Relaxed structures from a DFT study of these cases:
- the reaction Hf* + 4 F* → Hf vacancy + HfF4(g) at a top Hf atom (originally bonded to 6 F) on HfF4(100)
- the reaction Hf* + 4 F* + HCl(g) → Hf vacancy + HfF3Cl(g) + HF(g) at a top Hf atom (originally bonded to 6 F) on HfF4(100)
- the reaction HfCl* + 3 F* → Hf vacancy + HfF3Cl(g) at a top Hf atom (originally bonded to 6 F) on HfF4(100)
- the reaction Hf* + F* + HCl(g) → HfCl* + HF(g) at a top Hf atom (originally bonded to 6 F) on HfF4(100)
- the reaction Hf* + 4 F* + SiCl4(g) → Hf vacancy + HfF3Cl(g) + SiFCl3(g) at a top Hf atom (originally bonded to 6 F) on HfF4(100)
- the etch reaction HfF4(s) + HCl(g) → HfF3Cl(g) + HF(g) of bulk HfF4 (C2/c)
- a top Hf atom (originally bonded to 6 F) carrying 1 Cl (the surface has 1 F fewer) on HfF4(100)
- the reaction Hf* + F* + SiCl4(g) → HfCl* + SiFCl3(g) at a top Hf atom (originally bonded to 6 F) on HfF4(100)

They can include metastable forms and reference structures, such as a clean host or a free molecule. Learned potentials proposed many of the starting structures, and made any amorphous part.

A slab (128 F and 32 Hf atoms), relaxed in r2SCAN+rVV10 with the first 54 atoms held:
160
Lattice="12.5099 0 0 -3.1301 12.1119 0 0 0 32.5" pbc="T T F"
F 6.862 3.337 6
F -0.847 4.198 6.009
F -0.958 9.393 6
F 3.844 10.254 6.009
F 12.185 1.041 6.611
F 3.534 3.062 6.595
F 4.365 7.097 6.611
F 8.224 9.118 6.595
F 9.27 5.714 6.898
F 1.45 11.769 6.898
F 7.005 0.626 7.086
F -0.815 6.682 7.086
F 9.272 3.13 7.294
F 1.452 9.186 7.294
Hf 7.364 2.529 7.61
Hf 10.753 4.718 7.566
Hf -0.456 8.585 7.61
Hf 2.933 10.774 7.566
F 1.586 2.205 8.095
F 6.276 8.261 8.095
F 4.196 5.037 8.199
F 8.885 11.093 8.199
F 5.468 2.561 8.308
F 10.158 8.617 8.308
F 11.482 2.902 8.389
F 3.661 8.958 8.389
Hf -0.117 1.059 8.47
Hf 3.429 3.119 8.461
Hf 4.573 7.115 8.47
Hf 8.118 9.175 8.461
F 7.421 4.031 8.985
F -0.319 5.206 9.028
F -0.399 10.087 8.985
F 4.371 11.262 9.028
F 1.973 4.347 9.243
F 6.662 10.404 9.243
F 10.512 0.708 9.254
F 3.602 1.217 9.28
F 8.157 1.512 9.276
F 6.129 6.044 9.302
F 2.691 6.764 9.254
F 8.292 7.274 9.28
F 0.337 7.568 9.277
F -1.691 12.1 9.302
F 9.638 5.04 9.384
F 1.818 11.096 9.384
F 0.243 1.979 10.409
F 4.248 3.604 10.396
Hf 7.881 5.522 10.368
Hf 1.084 5.927 10.354
F 4.932 8.034 10.41
F 8.938 9.661 10.396
Hf 0.06 11.578 10.368
Hf 5.774 11.983 10.354
F 7.153 0.31 11.407
F 6.285 4.601 11.412
F 2.779 5.4 11.415
F -0.667 6.364 11.407
F -1.535 10.657 11.412
F 7.469 11.456 11.415
F 4.664 0.393 11.501
F 2.289 0.924 11.52
F 9.437 1.51 11.521
F 8.661 3.915 11.467
F 0.611 4.204 11.455
F 9.353 6.45 11.501
F 6.979 6.98 11.519
F 1.617 7.565 11.522
F 0.841 9.971 11.467
F 5.3 10.26 11.455
F 0.001 0.391 12.345
Hf 0.915 2.272 12.334
Hf 4.385 4.428 12.311
F 4.691 6.448 12.346
Hf 5.605 8.328 12.334
Hf 9.075 10.484 12.311
F 2.784 3.085 12.369
F 7.473 9.141 12.368
F 5.167 2.572 12.732
F 11.425 2.575 12.709
F 3.604 8.632 12.708
F 9.858 8.629 12.733
Hf 5.962 0.712 13.108
F 7.554 2.067 13.097
Hf 9.432 2.869 13.13
F 10.333 4.756 13.073
Hf 10.652 6.768 13.108
F -0.266 8.123 13.095
Hf 1.612 8.924 13.131
F 2.512 10.812 13.075
F 0.898 3.61 13.939
F 5.702 4.763 13.92
F -0.209 5.776 13.923
F 5.588 9.665 13.94
F -2.118 10.819 13.92
F 4.482 11.832 13.92
F 4.014 0.523 13.985
F 9.741 0.987 14.03
F 1.602 1.219 14.035
F 8.09 4.183 14.024
F 3.178 4.915 13.974
F 8.707 6.58 13.988
F 1.92 7.043 14.031
F 6.294 7.275 14.034
F 0.269 10.236 14.027
F 7.868 10.97 13.974
F 6.077 1.433 15.032
F 10.194 3.21 15.045
F -1.741 7.493 15.033
F 2.375 9.264 15.046
Hf 1.428 5.267 15.075
Hf 7.156 5.69 15.087
Hf 6.117 11.323 15.073
Hf -0.665 11.746 15.087
F 8.304 0.775 16.14
F 2.333 3.683 16.056
F 0.485 6.832 16.141
F 7.024 9.741 16.055
F 6.747 3.922 16.184
F -0.165 4.431 16.162
F 8.905 5.224 16.2
F 5.381 6.002 16.166
F -1.073 9.98 16.187
F 4.525 10.486 16.161
F 1.087 11.281 16.198
F -2.441 12.058 16.166
F 2.812 1.172 16.414
F 7.503 7.23 16.413
F 10.576 0.028 16.457
F 2.756 6.082 16.46
Hf 6.878 2.014 16.972
Hf 10.46 4.122 16.981
Hf -0.942 8.071 16.972
Hf 2.64 10.178 16.981
F 11.51 2.287 17.129
F 4.865 2.436 17.05
F 3.687 8.341 17.136
F 9.556 8.493 17.054
F 8.795 2.9 17.244
F 0.975 8.956 17.243
F 6.195 0.079 17.348
F 10.883 6.135 17.346
Hf 12.016 0.46 17.831
Hf 4.199 6.514 17.832
Hf 2.925 2.687 17.875
Hf 7.614 8.745 17.874
F 4.095 4.517 18.146
F 8.782 10.575 18.149
F 1.257 1.288 18.354
F 5.95 7.343 18.351
F 1.594 3.878 18.543
F 6.279 9.934 18.538
F 6.842 2.221 18.831
F 10.546 4.033 18.846
F -0.979 8.277 18.831
F 2.722 10.092 18.846
F 11.106 0.747 19.439
F 3.657 1.932 19.43
F 8.336 7.991 19.434
F 3.318 6.798 19.456

A slab (1 Cl, 127 F and 32 Hf atoms), relaxed in r2SCAN+rVV10 with the first 54 atoms held:
160
Lattice="12.5099 0 0 -3.1301 12.1119 0 0 0 32.5" pbc="T T F"
F 6.862 3.337 6
F -0.847 4.198 6.009
F -0.958 9.393 6
F 3.844 10.254 6.009
F 12.185 1.041 6.611
F 3.534 3.062 6.595
F 4.365 7.097 6.611
F 8.224 9.118 6.595
F 9.27 5.714 6.898
F 1.45 11.769 6.898
F 7.005 0.626 7.086
F -0.815 6.682 7.086
F 9.272 3.13 7.294
F 1.452 9.186 7.294
Hf 7.364 2.529 7.61
Hf 10.753 4.718 7.566
Hf -0.456 8.585 7.61
Hf 2.933 10.774 7.566
F 1.586 2.205 8.095
F 6.276 8.261 8.095
F 4.196 5.037 8.199
F 8.885 11.093 8.199
F 5.468 2.561 8.308
F 10.158 8.617 8.308
F 11.482 2.902 8.389
F 3.661 8.958 8.389
Hf -0.117 1.059 8.47
Hf 3.429 3.119 8.461
Hf 4.573 7.115 8.47
Hf 8.118 9.175 8.461
F 7.421 4.031 8.985
F -0.319 5.206 9.028
F -0.399 10.087 8.985
F 4.371 11.262 9.028
F 1.973 4.347 9.243
F 6.662 10.404 9.243
F 10.512 0.708 9.254
F 3.602 1.217 9.28
F 8.157 1.512 9.276
F 6.129 6.044 9.302
F 2.691 6.764 9.254
F 8.292 7.274 9.28
F 0.337 7.568 9.277
F -1.691 12.1 9.302
F 9.638 5.04 9.384
F 1.818 11.096 9.384
F 0.243 1.979 10.409
F 4.248 3.604 10.396
Hf 7.881 5.522 10.368
Hf 1.084 5.927 10.354
F 4.932 8.034 10.41
F 8.938 9.661 10.396
Hf 0.06 11.578 10.368
Hf 5.774 11.983 10.354
F 7.153 0.309 11.405
F 6.285 4.601 11.413
F 2.78 5.401 11.414
F -0.666 6.364 11.409
F -1.535 10.656 11.411
F 7.469 11.456 11.415
F 4.663 0.394 11.501
F 2.288 0.922 11.521
F 9.437 1.51 11.521
F 8.661 3.917 11.468
F 0.612 4.204 11.455
F 9.352 6.449 11.504
F 6.978 6.979 11.52
F 1.617 7.567 11.519
F 0.84 9.972 11.466
F 5.301 10.26 11.455
F 0.001 0.391 12.347
Hf 0.915 2.271 12.334
Hf 4.385 4.428 12.311
F 4.692 6.447 12.347
Hf 5.605 8.328 12.334
Hf 9.076 10.484 12.31
F 2.783 3.083 12.365
F 7.473 9.14 12.366
F 5.167 2.573 12.734
F 11.424 2.578 12.706
F 3.605 8.631 12.707
F 9.856 8.628 12.736
Hf 5.963 0.712 13.106
F 7.554 2.068 13.093
Hf 9.432 2.87 13.131
F 10.33 4.757 13.078
Hf 10.651 6.769 13.112
F -0.267 8.123 13.096
Hf 1.612 8.924 13.128
F 2.513 10.812 13.072
F 0.898 3.607 13.94
F 5.7 4.765 13.925
F -0.21 5.775 13.923
F 5.591 9.665 13.939
F -2.117 10.818 13.92
F 4.484 11.833 13.916
F 4.017 0.523 13.988
F 9.744 0.987 14.026
F 1.604 1.217 14.036
F 8.087 4.18 14.032
F 3.177 4.91 13.971
F 8.704 6.579 13.993
F 1.918 7.04 14.024
F 6.293 7.275 14.037
F 0.27 10.237 14.023
F 7.871 10.968 13.973
F 6.082 1.437 15.029
F 10.195 3.206 15.047
F -1.739 7.49 15.039
F 2.374 9.263 15.04
Hf 1.428 5.266 15.071
Hf 7.152 5.691 15.093
Hf 6.121 11.324 15.07
Hf -0.663 11.742 15.087
F 8.31 0.781 16.134
F 2.332 3.683 16.057
F 0.491 6.83 16.144
F 7.026 9.742 16.059
F 6.744 3.929 16.195
F -0.164 4.431 16.159
F 8.908 5.226 16.203
F 5.373 6.012 16.174
F -1.068 9.973 16.189
F 4.529 10.494 16.154
F 1.09 11.278 16.197
F -2.438 12.051 16.168
F 2.811 1.168 16.416
F 2.77 6.087 16.435
F 7.501 7.228 16.422
F 10.581 0.03 16.451
Hf 6.88 2.014 16.969
F 4.868 2.429 17.046
Hf 10.462 4.121 16.98
Hf -0.934 8.066 16.98
Hf 2.648 10.176 16.973
F 11.518 2.287 17.128
F 3.713 8.344 17.099
F 9.562 8.486 17.071
F 8.797 2.901 17.244
F 0.985 8.956 17.245
F 6.198 0.079 17.339
F 10.889 6.132 17.353
Hf 12.017 0.459 17.83
Hf 4.181 6.521 17.835
Hf 2.928 2.685 17.871
Hf 7.611 8.743 17.878
F 4.101 4.519 18.122
F 8.776 10.573 18.151
F 1.261 1.276 18.362
F 5.935 7.333 18.361
F 1.592 3.865 18.545
F 6.272 9.925 18.543
F 6.844 2.214 18.83
F 10.55 4.026 18.846
F -0.959 8.27 18.84
F 2.743 10.095 18.838
F 11.087 0.745 19.428
F 3.668 1.947 19.431
F 8.331 7.994 19.442
Cl 2.96 6.877 19.757

A slab (1 Cl, 127 F and 32 Hf atoms), relaxed in r2SCAN+rVV10 with the first 54 atoms held:
160
Lattice="12.5099 0 0 -3.1301 12.1119 0 0 0 32.5" pbc="T T F"
F 6.862 3.337 6
F -0.847 4.198 6.009
F -0.958 9.393 6
F 3.844 10.254 6.009
F 12.185 1.041 6.611
F 3.534 3.062 6.595
F 4.365 7.097 6.611
F 8.224 9.118 6.595
F 9.27 5.714 6.898
F 1.45 11.769 6.898
F 7.005 0.626 7.086
F -0.815 6.682 7.086
F 9.272 3.13 7.294
F 1.452 9.186 7.294
Hf 7.364 2.529 7.61
Hf 10.753 4.718 7.566
Hf -0.456 8.585 7.61
Hf 2.933 10.774 7.566
F 1.586 2.205 8.095
F 6.276 8.261 8.095
F 4.196 5.037 8.199
F 8.885 11.093 8.199
F 5.468 2.561 8.308
F 10.158 8.617 8.308
F 11.482 2.902 8.389
F 3.661 8.958 8.389
Hf -0.117 1.059 8.47
Hf 3.429 3.119 8.461
Hf 4.573 7.115 8.47
Hf 8.118 9.175 8.461
F 7.421 4.031 8.985
F -0.319 5.206 9.028
F -0.399 10.087 8.985
F 4.371 11.262 9.028
F 1.973 4.347 9.243
F 6.662 10.404 9.243
F 10.512 0.708 9.254
F 3.602 1.217 9.28
F 8.157 1.512 9.276
F 6.129 6.044 9.302
F 2.691 6.764 9.254
F 8.292 7.274 9.28
F 0.337 7.568 9.277
F -1.691 12.1 9.302
F 9.638 5.04 9.384
F 1.818 11.096 9.384
F 0.243 1.979 10.409
F 4.248 3.604 10.396
Hf 7.881 5.522 10.368
Hf 1.084 5.927 10.354
F 4.932 8.034 10.41
F 8.938 9.661 10.396
Hf 0.06 11.578 10.368
Hf 5.774 11.983 10.354
F 7.153 0.312 11.409
F 6.284 4.602 11.419
F 2.784 5.403 11.411
F -0.676 6.357 11.396
F -1.536 10.652 11.408
F 7.472 11.459 11.411
F 4.668 0.397 11.499
F 2.287 0.915 11.52
F 9.425 1.51 11.528
F 8.657 3.917 11.468
F 0.613 4.206 11.458
F 9.341 6.451 11.512
F 6.975 6.979 11.521
F 1.624 7.572 11.507
F 0.844 9.982 11.476
F 5.302 10.261 11.458
F 0.001 0.391 12.35
Hf 0.911 2.266 12.332
F 2.777 3.079 12.349
Hf 4.384 4.427 12.312
Hf 5.607 8.329 12.336
Hf 9.078 10.484 12.308
F 4.691 6.449 12.357
F 7.474 9.143 12.364
F 11.414 2.581 12.7
F 3.61 8.637 12.702
F 9.848 8.629 12.739
F 5.161 2.574 12.75
F -0.268 8.125 13.049
Hf 5.964 0.708 13.11
F 7.547 2.076 13.113
Hf 9.423 2.879 13.138
F 10.322 4.762 13.081
Hf 10.651 6.773 13.105
Hf 1.618 8.915 13.129
F 2.511 10.81 13.089
F 0.882 3.586 13.939
F 5.686 4.778 13.943
F -0.209 5.772 13.899
F 5.607 9.664 13.947
F -2.101 10.811 13.917
F 4.493 11.831 13.911
F 4.009 0.503 13.971
F 9.748 0.997 14.026
F 1.616 1.214 14.028
F 8.077 4.208 14.035
F 3.161 4.886 13.957
F 8.718 6.596 14.041
F 1.903 7.032 14.003
F 6.298 7.279 14.047
F 7.88 10.98 13.965
F 0.279 10.195 14.062
F 6.062 1.414 15.04
F -1.683 7.512 15.016
F 2.42 9.234 15.044
F 10.17 3.222 15.057
Hf 1.413 5.247 15.054
Hf 7.132 5.704 15.121
Hf 6.135 11.334 15.068
Hf -0.653 11.738 15.086
F 8.301 0.789 16.123
F 2.3 3.672 16.071
F -0.198 4.441 16.136
F 7.088 9.785 16.069
F -2.445 12.087 16.137
F 6.726 3.919 16.189
F 8.869 5.249 16.244
F 5.369 6.032 16.221
F 0.51 6.808 16.151
F -1.047 10.012 16.231
F 4.561 10.492 16.16
F 1.133 11.271 16.179
F 2.801 6.081 16.325
F 10.578 0.079 16.44
F 2.827 1.151 16.417
F 7.45 7.26 16.485
Hf 6.872 2.011 16.977
Hf 10.441 4.145 16.989
Hf -0.9 8.077 16.961
F 9.595 8.5 16.966
Hf 2.681 10.163 16.969
F 4.861 2.423 17.075
F 11.525 2.33 17.151
F 8.789 2.906 17.248
F 3.802 8.342 17.15
F 1.019 8.939 17.22
F 10.883 6.156 17.339
F 6.22 0.064 17.357
Hf 12.02 0.493 17.81
Hf 2.899 2.651 17.886
Hf 4.079 6.466 17.858
Hf 7.724 8.783 17.883
F 8.824 10.609 18.099
F 3.992 4.476 18.162
F 1.282 1.222 18.373
F 1.512 3.788 18.539
F 6.291 9.866 18.521
F 6.852 2.201 18.838
F -0.961 8.295 18.815
F 2.75 10.064 18.835
F 10.518 4.067 18.855
Cl 6.096 6.906 19.106
F 2.762 6.754 19.155
F 11.085 0.728 19.413
F 8.628 8.258 19.446
F 3.646 1.931 19.45

A slab (1 Cl, 127 F and 32 Hf atoms), relaxed in r2SCAN+rVV10 with the first 54 atoms held:
160
Lattice="12.5099 0 0 -3.1301 12.1119 0 0 0 32.5" pbc="T T F"
F 6.862 3.337 6
F -0.847 4.198 6.009
F -0.958 9.393 6
F 3.844 10.254 6.009
F 12.185 1.041 6.611
F 3.534 3.062 6.595
F 4.365 7.097 6.611
F 8.224 9.118 6.595
F 9.27 5.714 6.898
F 1.45 11.769 6.898
F 7.005 0.626 7.086
F -0.815 6.682 7.086
F 9.272 3.13 7.294
F 1.452 9.186 7.294
Hf 7.364 2.529 7.61
Hf 10.753 4.718 7.566
Hf -0.456 8.585 7.61
Hf 2.933 10.774 7.566
F 1.586 2.205 8.095
F 6.276 8.261 8.095
F 4.196 5.037 8.199
F 8.885 11.093 8.199
F 5.468 2.561 8.308
F 10.158 8.617 8.308
F 11.482 2.902 8.389
F 3.661 8.958 8.389
Hf -0.117 1.059 8.47
Hf 3.429 3.119 8.461
Hf 4.573 7.115 8.47
Hf 8.118 9.175 8.461
F 7.421 4.031 8.985
F -0.319 5.206 9.028
F -0.399 10.087 8.985
F 4.371 11.262 9.028
F 1.973 4.347 9.243
F 6.662 10.404 9.243
F 10.512 0.708 9.254
F 3.602 1.217 9.28
F 8.157 1.512 9.276
F 6.129 6.044 9.302
F 2.691 6.764 9.254
F 8.292 7.274 9.28
F 0.337 7.568 9.277
F -1.691 12.1 9.302
F 9.638 5.04 9.384
F 1.818 11.096 9.384
F 0.243 1.979 10.409
F 4.248 3.604 10.396
Hf 7.881 5.522 10.368
Hf 1.084 5.927 10.354
F 4.932 8.034 10.41
F 8.938 9.661 10.396
Hf 0.06 11.578 10.368
Hf 5.774 11.983 10.354
F 7.152 0.306 11.405
F 0.603 4.197 11.442
F 6.289 4.601 11.403
F 2.766 5.394 11.421
F -0.648 6.368 11.434
F -1.542 10.654 11.415
F 7.464 11.459 11.431
F 4.658 0.396 11.499
F 2.285 0.917 11.525
F 9.443 1.516 11.506
F 8.662 3.915 11.468
F 9.37 6.443 11.5
F 6.983 6.993 11.49
F 1.624 7.571 11.524
F 0.829 9.967 11.465
F 5.299 10.266 11.473
Hf 0.919 2.274 12.338
Hf 4.386 4.429 12.306
F 4.683 6.446 12.315
Hf 5.605 8.326 12.327
Hf 9.075 10.479 12.318
F 0.001 0.385 12.36
F 2.788 3.079 12.362
F 7.472 9.146 12.359
F 5.169 2.569 12.719
F 11.43 2.554 12.719
F 3.614 8.637 12.742
F 9.858 8.623 12.753
Hf 5.953 0.715 13.102
F 7.559 2.055 13.083
Hf 9.439 2.866 13.117
F 10.365 4.74 13.059
Hf 10.661 6.76 13.131
F -0.268 8.121 13.131
Hf 1.605 8.925 13.131
F 2.498 10.813 13.058
F 0.906 3.64 13.916
F 5.724 4.753 13.887
F 8.732 6.542 13.947
F 6.327 7.247 13.943
F -2.135 10.82 13.932
F 4.463 11.808 13.923
F 4.019 0.524 14.008
F 9.715 0.966 14.004
F 1.607 1.222 14.048
F 8.11 4.159 14.029
F 3.201 4.904 13.976
F -0.221 5.801 14
F 1.932 7.037 14.037
F 5.626 9.636 13.994
F 0.242 10.25 14.016
F 7.855 10.921 14.025
F 6.087 1.452 15.016
F 10.212 3.191 15.037
F 2.309 9.287 15.039
Hf 1.47 5.265 15.109
Hf 7.171 5.683 15.062
F -1.77 7.497 15.097
Hf 6.091 11.339 15.069
Hf -0.674 11.741 15.103
F 2.314 3.613 16.018
F 5.392 6.132 16.026
F 7.571 7.39 16.136
F 8.28 0.739 16.163
F 6.72 3.94 16.158
F -0.146 4.428 16.165
F 8.917 5.254 16.191
F 0.562 6.858 16.198
F -1.167 9.911 16.207
F 4.479 10.445 16.158
F 1.027 11.253 16.222
F -2.442 12.037 16.168
F 6.927 9.878 16.325
F 10.603 0.136 16.354
F 2.803 1.159 16.452
F 2.842 5.963 16.483
Hf 6.859 2.028 16.963
F 4.863 2.461 17.041
Hf 10.459 4.117 16.966
Hf -0.897 8.032 17.016
Hf 2.612 10.16 16.991
F 3.348 8.22 17.087
F 11.528 2.312 17.17
F 8.777 2.899 17.182
F 6.15 0.089 17.304
F 0.905 9.031 17.333
F -1.566 6.089 17.354
F 9.542 8.251 17.398
Hf 12.002 0.459 17.801
Hf 4.38 6.582 17.812
F 5.571 8.383 17.837
Hf 7.598 8.627 17.828
Hf 2.93 2.734 17.873
F 8.662 10.548 18.014
F 4.072 4.555 18.129
F 1.218 1.269 18.374
F 1.548 3.871 18.522
Cl 6.817 6.111 18.645
F 6.857 2.18 18.825
F 10.456 4.025 18.835
F 2.865 10.11 18.846
F -0.896 8.151 18.889
F 10.986 0.637 19.366
F 3.633 1.931 19.419
F 3.653 6.889 19.504
F 7.589 8.88 19.682

A slab (1 Cl, 127 F and 32 Hf atoms), relaxed in r2SCAN+rVV10 with the first 54 atoms held:
160
Lattice="12.5099 0 0 -3.1301 12.1119 0 0 0 32.5" pbc="T T F"
F 6.862 3.337 6
F -0.847 4.198 6.009
F -0.958 9.393 6
F 3.844 10.254 6.009
F 12.185 1.041 6.611
F 3.534 3.062 6.595
F 4.365 7.097 6.611
F 8.224 9.118 6.595
F 9.27 5.714 6.898
F 1.45 11.769 6.898
F 7.005 0.626 7.086
F -0.815 6.682 7.086
F 9.272 3.13 7.294
F 1.452 9.186 7.294
Hf 7.364 2.529 7.61
Hf 10.753 4.718 7.566
Hf -0.456 8.585 7.61
Hf 2.933 10.774 7.566
F 1.586 2.205 8.095
F 6.276 8.261 8.095
F 4.196 5.037 8.199
F 8.885 11.093 8.199
F 5.468 2.561 8.308
F 10.158 8.617 8.308
F 11.482 2.902 8.389
F 3.661 8.958 8.389
Hf -0.117 1.059 8.47
Hf 3.429 3.119 8.461
Hf 4.573 7.115 8.47
Hf 8.118 9.175 8.461
F 7.421 4.031 8.985
F -0.319 5.206 9.028
F -0.399 10.087 8.985
F 4.371 11.262 9.028
F 1.973 4.347 9.243
F 6.662 10.404 9.243
F 10.512 0.708 9.254
F 3.602 1.217 9.28
F 8.157 1.512 9.276
F 6.129 6.044 9.302
F 2.691 6.764 9.254
F 8.292 7.274 9.28
F 0.337 7.568 9.277
F -1.691 12.1 9.302
F 9.638 5.04 9.384
F 1.818 11.096 9.384
F 0.243 1.979 10.409
F 4.248 3.604 10.396
Hf 7.881 5.522 10.368
Hf 1.084 5.927 10.354
F 4.932 8.034 10.41
F 8.938 9.661 10.396
Hf 0.06 11.578 10.368
Hf 5.774 11.983 10.354
F 7.151 0.308 11.404
F 0.612 4.202 11.446
F 6.287 4.604 11.405
F 2.783 5.405 11.412
F -0.662 6.367 11.419
F 0.842 9.964 11.446
F -1.538 10.649 11.418
F 7.465 11.459 11.429
F 4.654 0.397 11.503
F 2.281 0.91 11.534
F 9.439 1.519 11.503
F 8.665 3.918 11.468
F 9.353 6.438 11.521
F 6.977 6.986 11.502
F 1.62 7.567 11.516
F 5.301 10.262 11.466
Hf 0.916 2.271 12.341
Hf 4.384 4.429 12.302
Hf 5.607 8.327 12.333
Hf 9.077 10.479 12.316
F -0.003 0.386 12.359
F 2.785 3.076 12.352
F 4.695 6.451 12.36
F 7.473 9.144 12.354
F 5.169 2.574 12.714
F 11.424 2.569 12.703
F 3.611 8.644 12.718
F 9.853 8.621 12.758
Hf 5.95 0.72 13.106
F 7.558 2.059 13.083
Hf 9.434 2.868 13.117
F 10.35 4.746 13.087
Hf 10.666 6.76 13.129
F -0.268 8.131 13.11
Hf 1.609 8.926 13.119
F 2.505 10.818 13.061
F 0.903 3.623 13.918
F 5.718 4.749 13.898
F -2.139 10.818 13.939
F 4.465 11.823 13.911
F 4.015 0.545 14.012
F 9.736 0.964 13.983
F 8.091 4.165 14.025
F 3.2 4.888 13.966
F -0.193 5.798 13.951
F 8.736 6.563 14.017
F 1.939 7.038 14.016
F 6.367 7.281 13.996
F 5.61 9.652 13.969
F 0.251 10.281 13.961
F 7.861 10.924 14.009
F 1.584 1.209 14.065
F 6.084 1.465 15.017
F 10.191 3.172 15.042
F 2.299 9.274 15.031
Hf 6.094 11.351 15.047
Hf 1.479 5.265 15.097
Hf 7.145 5.667 15.077
F -1.718 7.485 15.071
Hf -0.663 11.732 15.098
F 2.288 3.614 16.026
F 5.366 6.147 16.021
F 8.297 0.786 16.123
F -0.179 4.458 16.135
F -1.045 9.904 16.139
F 6.71 3.947 16.195
F 8.912 5.212 16.187
F 0.561 6.839 16.185
F 6.945 9.831 16.225
F 4.521 10.485 16.152
F 1.065 11.245 16.204
F -2.445 11.936 16.241
F 10.596 0.095 16.372
F 2.835 6 16.434
F 7.554 7.199 16.444
F 2.775 1.14 16.455
Hf 6.856 2.02 16.981
Hf 10.462 4.122 16.963
Hf -0.87 8.043 16.984
F 3.563 8.285 17.031
Hf 2.653 10.135 16.982
F 11.569 2.304 17.109
F 4.857 2.422 17.086
F 9.582 8.5 17.087
F 8.79 2.903 17.225
F 6.184 0.072 17.289
F 0.966 8.974 17.349
F 10.888 6.136 17.353
Hf 11.979 0.49 17.819
Hf 7.697 8.688 17.795
Hf 2.876 2.692 17.887
Hf 4.356 6.507 17.868
F 3.881 4.489 18.104
F 5.762 8.301 18.094
F 8.46 10.582 18.22
F 1.222 1.148 18.429
F 1.384 3.716 18.491
F 6.037 5.86 18.52
F 6.891 2.115 18.845
F 10.551 4.013 18.826
F -1.027 8.266 18.84
F 2.874 10.121 18.841
F 10.955 0.769 19.364
F 3.584 1.929 19.452
F 8.141 8.106 19.513
Cl 3.158 6.966 19.801

A slab (124 F and 31 Hf atoms), relaxed in r2SCAN+rVV10 with the first 54 atoms held:
155
Lattice="12.5099 0 0 -3.1301 12.1119 0 0 0 32.5" pbc="T T F"
F 6.862 3.337 6
F -0.847 4.198 6.009
F -0.958 9.393 6
F 3.844 10.254 6.009
F 12.185 1.041 6.611
F 3.534 3.062 6.595
F 4.365 7.097 6.611
F 8.224 9.118 6.595
F 9.27 5.714 6.898
F 1.45 11.769 6.898
F 7.005 0.626 7.086
F -0.815 6.682 7.086
F 9.272 3.13 7.294
F 1.452 9.186 7.294
Hf 7.364 2.529 7.61
Hf 10.753 4.718 7.566
Hf -0.456 8.585 7.61
Hf 2.933 10.774 7.566
F 1.586 2.205 8.095
F 6.276 8.261 8.095
F 4.196 5.037 8.199
F 8.885 11.093 8.199
F 5.468 2.561 8.308
F 10.158 8.617 8.308
F 11.482 2.902 8.389
F 3.661 8.958 8.389
Hf -0.117 1.059 8.47
Hf 3.429 3.119 8.461
Hf 4.573 7.115 8.47
Hf 8.118 9.175 8.461
F 7.421 4.031 8.985
F -0.319 5.206 9.028
F -0.399 10.087 8.985
F 4.371 11.262 9.028
F 1.973 4.347 9.243
F 6.662 10.404 9.243
F 10.512 0.708 9.254
F 3.602 1.217 9.28
F 8.157 1.512 9.276
F 6.129 6.044 9.302
F 2.691 6.764 9.254
F 8.292 7.274 9.28
F 0.337 7.568 9.277
F -1.691 12.1 9.302
F 9.638 5.04 9.384
F 1.818 11.096 9.384
F 0.243 1.979 10.409
F 4.248 3.604 10.396
Hf 7.881 5.522 10.368
Hf 1.084 5.927 10.354
F 4.932 8.034 10.41
F 8.938 9.661 10.396
Hf 0.06 11.578 10.368
Hf 5.774 11.983 10.354
F 2.792 5.419 11.405
F -0.671 6.354 11.386
F 5.296 10.247 11.436
F -1.542 10.648 11.395
F 7.454 11.449 11.423
F 7.175 0.286 11.456
F 4.683 0.414 11.501
F 2.288 0.911 11.508
F 9.447 1.511 11.509
F 8.66 3.9 11.455
F 0.612 4.217 11.462
F 6.288 4.608 11.452
F 9.35 6.423 11.508
F 6.976 6.975 11.539
F 1.617 7.589 11.492
F 0.835 9.996 11.488
F -0.008 0.386 12.343
Hf 0.919 2.283 12.347
F 2.788 3.077 12.302
Hf 4.369 4.433 12.314
Hf 5.595 8.337 12.334
Hf 9.07 10.478 12.307
F 4.697 6.454 12.374
F 7.461 9.137 12.376
F 11.422 2.573 12.719
F 3.6 8.636 12.697
F 9.839 8.606 12.707
F 5.163 2.598 12.785
F -0.282 8.154 13.009
Hf 5.94 0.714 13.132
F 7.554 2.043 13.112
Hf 9.437 2.85 13.111
F 10.319 4.754 13.092
Hf 10.698 6.762 13.093
Hf 1.61 8.919 13.124
F 2.511 10.801 13.08
F 3.164 4.855 13.944
F -0.198 5.798 13.945
F 5.554 9.71 13.913
F -2.101 10.772 13.876
F 4.035 0.456 13.995
F 9.698 0.943 14.022
F 1.649 1.192 13.96
F 0.942 3.584 13.964
F 8.053 4.176 13.964
F 5.656 4.834 14.017
F 8.703 6.619 13.973
F 1.889 7.086 13.985
F 7.863 10.952 13.991
F 6.276 7.298 14.098
F 4.377 11.846 14.08
F 0.307 10.153 14.151
F 10.114 3.187 15.024
Hf 7.225 5.691 15.008
F -1.724 7.531 14.994
F 6.026 1.555 15.066
F 2.486 9.258 15.104
Hf 6.115 11.313 15.112
Hf -0.735 11.733 15.095
Hf 1.506 5.311 15.174
F 0.589 0.064 16.003
F 6.975 9.624 16.003
F 8.947 5.281 16.112
F 8.277 0.793 16.21
F 6.665 4.099 16.233
F -0.171 4.43 16.19
F 2.879 6.149 16.209
F 0.479 6.867 16.187
F -1.203 9.996 16.195
F 4.524 10.419 16.241
F 2.78 1.217 16.279
F 2.251 3.724 16.292
F 0.976 11.335 16.261
F 7.426 12.019 16.493
F 7.025 6.96 16.594
F 9.445 8.391 16.944
Hf 2.573 10.263 16.896
Hf 6.856 2.096 16.959
Hf 10.474 4.094 16.968
Hf -0.984 8.083 16.955
F 11.312 2.218 17.072
F 4.846 2.652 17.146
F 8.688 3.014 17.223
F 0.923 9.036 17.214
F 6.115 0.116 17.319
F 10.874 6.14 17.33
Hf 7.542 8.647 17.808
Hf 12.099 0.39 17.885
Hf 2.935 2.529 17.922
F 0.995 1.983 18.174
F 5.751 8.906 18.347
F 8.22 10.476 18.282
F -1.986 11.579 18.491
F 3.041 9.688 18.599
F 6.82 2.13 18.825
F 10.56 4.043 18.833
F -1.084 8.305 18.806
F 3.587 1.156 19.037
F 2.966 4.063 19.011
F 8.109 7.55 19.225
F 11.144 0.817 19.445
